Relaxed surfaces of Sr2PrSbO6 (Fm-3m)

Miller indices refer to the conventional cell with roughly a = 8.5 Å. A slab's termination, or an adsorbate's site, needn't be the most stable one. Unless it was free, the lattice is the bulk crystal's, which may come from another functional.

A (210) slab (36 O, 6 Pr, 6 Sb and 12 Sr atoms), relaxed in r2SCAN with the first 24 atoms held:
60
Lattice="8.538 0 0 -4.269 9.5458 0 0 0 27.015" pbc="T T F"
O 4.269 1.761 11.524
Sr -2.135 6.682 11.598
Sr 2.135 6.682 11.598
O 0 2.057 11.672
O 0 8.665 12.405
Sb 0 3.818 12.553
O 1.969 3.818 12.553
Pr 4.269 3.818 12.553
O 6.569 3.818 12.553
O 4.269 8.517 12.701
O 0 5.58 13.434
Sr 2.135 0.955 13.507
Sr 6.404 0.955 13.507
O 4.269 5.875 13.581
O 0 2.938 14.314
O -2.3 7.637 14.462
Pr 0 7.637 14.462
O 2.3 7.637 14.462
Sb 4.269 7.637 14.462
O 4.269 2.79 14.61
O 4.269 9.398 15.343
Sr -2.135 4.773 15.417
Sr 2.135 4.773 15.417
O 4.269 0.148 15.491
Sr 2.138 9.162 8.134
O 7.965 1.271 8.703
O 4.621 3.802 8.697
O 2.298 5.204 8.713
Pr -0.022 5.754 8.812
O 4.522 0.887 8.928
O -2.34 6.049 8.915
Sb 4.25 5.668 9.006
O 3.778 7.568 8.954
Sr 2.711 2.513 9.374
O 0.427 7.695 9.751
Sr 6.457 2.632 9.979
Pr -4.146 9.544 10.495
O -1.864 9.442 10.595
O -0.156 4.773 10.744
Sb 0.094 9.5 10.65
O 6.329 0.021 10.868
O 4.238 5.608 10.917
O 2.209 1.888 16.147
O 0.031 5.847 16.098
O 4.425 6.682 16.271
Sb 4.175 1.955 16.365
O 6.133 2.013 16.42
Pr -0.123 1.911 16.52
Sr -2.188 8.823 17.036
O 3.842 3.76 17.264
Sr 1.558 8.942 17.641
Sb 0.019 5.787 18.009
O 4.016 1.022 18.087
O 0.491 3.887 18.061
O -1.929 5.406 18.1
Pr 4.291 5.701 18.203
O 0.573 0.638 18.312
O 1.971 6.251 18.302
O -0.352 7.653 18.318
Sr 2.131 2.293 18.881

A (210) slab (36 O, 6 Pr, 6 Sb and 12 Sr atoms), relaxed in r2SCAN with the first 20 atoms held:
60
Lattice="8.538 0 0 -4.269 9.5458 0 0 0 26.2822" pbc="T T F"
O 4.269 3.67 11.598
O 0 3.966 11.746
Sr -2.135 8.591 11.672
Sr 2.135 8.591 11.672
O 4.269 1.029 12.479
O -1.969 5.727 12.627
Sb 0 5.727 12.627
O 1.969 5.727 12.627
Pr 4.269 5.727 12.627
O 0 0.881 12.775
O 0 7.489 13.507
Sr 2.135 2.864 13.581
Sr 6.404 2.864 13.581
O 4.269 7.784 13.655
O 0 4.847 14.388
Sb 0 0 14.536
O 1.969 0 14.536
Pr 4.269 0 14.536
O 6.569 0 14.536
O 4.269 4.699 14.684
Sr 2.005 0.878 8.332
Sr 6.533 0.878 8.332
O 0 2.267 8.409
O -2.386 7.844 8.447
O 2.386 7.844 8.447
O 4.269 5.654 8.595
O 0 5.203 8.657
Pr 0 7.34 8.778
O 4.269 2.683 8.861
Sb 4.269 7.518 8.991
Sr 2.22 4.401 9.361
Sr 6.318 4.401 9.361
O 4.269 9.425 9.441
O 4.269 0.078 9.745
O 2.29 1.823 10.643
O 6.249 1.823 10.643
Sb 4.269 1.872 10.682
Pr 0 1.978 10.737
O 4.269 7.285 10.887
O 0 6.947 10.992
O 0 1.874 15.236
O 4.269 2.174 15.218
Sr -2.127 6.277 15.215
Sr 2.127 6.277 15.215
O 2.274 3.833 16.214
O 6.264 3.833 16.214
Sb 4.269 3.782 16.415
O 4.269 8.743 16.441
Pr 0 3.78 16.698
O 0 6.321 16.839
O 0 9.308 16.975
Sr 2.16 1.298 17.218
Sr 6.378 1.298 17.218
O 4.269 5.706 17.162
O 4.269 2.631 17.934
O 0 2.057 18.097
Sb 0 7.771 18.052
Pr 4.269 7.558 18.264
O -1.78 7.845 18.724
O 1.78 7.845 18.724

A (100) slab (18 O, 3 Pr, 3 Sb and 6 Sr atoms), relaxed in r2SCAN with the first 10 atoms held:
30
Lattice="6.0373 0 0 0 6.0373 0 0 0 26.3978" pbc="T T F"
Sb 0 0 12.049
O 1.392 1.392 12.049
O 4.645 1.392 12.049
Pr 3.019 3.019 12.049
O 1.392 4.645 12.049
O 4.645 4.645 12.049
O 0 0 14.018
Sr 3.019 0 14.184
Sr 0 3.019 14.184
O 3.019 3.019 14.349
Pr 0 0 7.696
O 1.64 1.64 7.878
O 4.397 1.64 7.878
O 1.64 4.397 7.878
O 4.397 4.397 7.878
Sb 3.019 3.019 7.955
Sr 3.019 0 9.816
Sr 0 3.019 9.816
O 3.019 3.019 9.834
O 0 0 9.976
O 1.625 1.625 16.307
O 4.412 1.625 16.307
Sb 3.019 3.019 16.344
O 1.625 4.412 16.307
O 4.412 4.412 16.307
Pr 0 0 16.373
Sr 3.019 0 18.124
Sr 0 3.019 18.124
O 3.019 3.019 18.315
O 0 0 18.624

A (111) slab (36 O, 6 Pr, 6 Sb and 12 Sr atoms), relaxed in r2SCAN with the first 22 atoms held:
60
Lattice="6.0373 0 0 0 10.4569 0 0 0 30.3483" pbc="T T F"
Pr 0 3.486 12.709
Pr 3.019 8.714 12.709
Sr 3.019 1.743 13.942
Sr 0 6.971 13.942
O 0 1.608 14.037
O 1.626 4.425 14.037
O 4.411 4.425 14.037
O 3.019 6.836 14.037
O 1.392 9.653 14.037
O 4.645 9.653 14.037
Sb 0 0 15.174
Sb 3.019 5.228 15.174
O 1.392 0.804 16.311
O 4.645 0.804 16.311
O 3.019 3.621 16.311
O 1.626 6.032 16.311
O 4.411 6.032 16.311
O 0 8.849 16.311
Sr 0 3.486 16.407
Sr 3.019 8.714 16.407
Pr 3.019 1.743 17.639
Pr 0 6.971 17.639
Pr 0 10.358 8.149
O 3.019 2.645 8.556
O 0 8.242 8.642
Sr 3.019 7.857 9.232
Sr 0 3.88 9.266
O 1.55 0.378 9.548
O 4.488 0.378 9.548
O 1.463 5.922 9.485
O 4.575 5.922 9.485
Sb 3.019 1.671 10.194
Sb 0 6.969 10.282
O 1.599 2.881 11.044
O 4.438 2.881 11.044
O 1.374 8.126 11.16
O 4.663 8.126 11.16
Sr 3.019 5 11.342
Sr 0 10.368 11.656
O 0 5.712 11.822
O 3.019 0.584 11.856
O 0 4.745 18.526
O 3.019 9.873 18.493
Sr 0 0.089 18.693
Sr 3.019 5.457 19.006
O 1.374 2.331 19.188
O 4.663 2.331 19.188
O 1.599 7.575 19.305
O 4.438 7.575 19.305
Sb 0 3.488 20.066
Sb 3.019 8.786 20.155
O 1.55 10.078 20.801
O 4.488 10.078 20.801
O 1.463 4.535 20.863
O 4.575 4.535 20.863
Sr 3.019 2.6 21.116
Sr 0 6.577 21.082
O 0 2.215 21.706
O 3.019 7.811 21.793
Pr 0 0.099 22.2

A (311) slab (48 O, 8 Pr, 8 Sb and 16 Sr atoms), relaxed in r2SCAN with the first 34 atoms held:
80
Lattice="10.4569 0 0 3.4856 11.5606 0 0 0 25.8573" pbc="T T F"
O 7.91 2.222 11.048
Sr 3.486 5.255 10.998
O 8.849 5.336 11.048
O 9.653 8.003 11.048
Sr 5.228 11.035 10.998
O 10.592 11.116 11.048
Sb 8.714 0.525 11.641
Sb 10.457 6.306 11.641
O 10.322 1.495 12.235
O 11.261 4.609 12.235
O 12.065 7.275 12.235
O 13.004 10.389 12.235
Sr 5.228 1.576 12.285
Sr 6.971 7.357 12.285
O 6.032 4.487 12.435
O 7.775 10.267 12.435
Pr 1.743 2.627 12.929
Pr 3.486 8.408 12.929
O 7.91 0.768 13.423
O 9.653 6.548 13.423
O 2.682 0.646 13.622
Sr 8.714 3.678 13.572
O 3.621 3.76 13.622
O 4.425 6.426 13.622
O 5.363 9.54 13.622
Sr 10.457 9.459 13.572
Sb 5.228 4.729 14.216
Sb 6.971 10.51 14.216
O 6.032 3.033 14.81
O 6.836 5.699 14.81
O 7.775 8.813 14.81
O 8.579 11.479 14.81
Sr 0 0 14.859
Sr 1.743 5.78 14.859
Pr 3.758 11.439 7.901
O 8.599 4.231 8.469
O 10.228 9.837 8.559
O 1.641 1.351 8.679
Sr 9.059 6.552 8.691
O 4.854 9.789 8.708
Sr 6.906 0.727 8.919
O 4.227 0.266 9.003
O 7.121 8.174 9.018
O 2.711 3.753 9.24
O 3.409 7.441 9.176
Sb 3.439 2.005 9.343
Sb 5.226 7.916 9.395
O 9.414 0.177 9.624
O 5.282 2.586 9.698
Sr 10.573 3.578 9.725
O 11.177 6.084 9.82
Sr 11.91 8.8 9.941
O 5.669 6.127 10.048
Pr 8.564 9.83 10.06
Pr 7.007 4.184 10.158
O 3.004 1.669 11.17
O 5.178 8.614 11.175
O 10.508 2.421 14.682
O 12.681 9.366 14.687
Pr 8.678 6.851 15.7
Pr 7.121 1.205 15.797
O 10.016 4.908 15.81
Sr 3.775 2.235 15.916
O 4.509 4.951 16.037
Sr 5.112 7.457 16.132
O 10.403 8.449 16.16
O 6.272 10.858 16.233
Sb 10.46 3.119 16.462
Sb 12.247 9.03 16.515
O 2.517 7.282 16.617
O 1.82 3.594 16.681
O 8.564 2.861 16.839
Sr 8.779 10.308 16.938
O 11.458 10.769 16.854
O 10.832 1.246 17.15
Sr 6.626 4.483 17.167
O 3.588 9.684 17.178
O 5.458 1.198 17.298
O 7.087 6.804 17.389
Pr 4.956 11.157 17.956
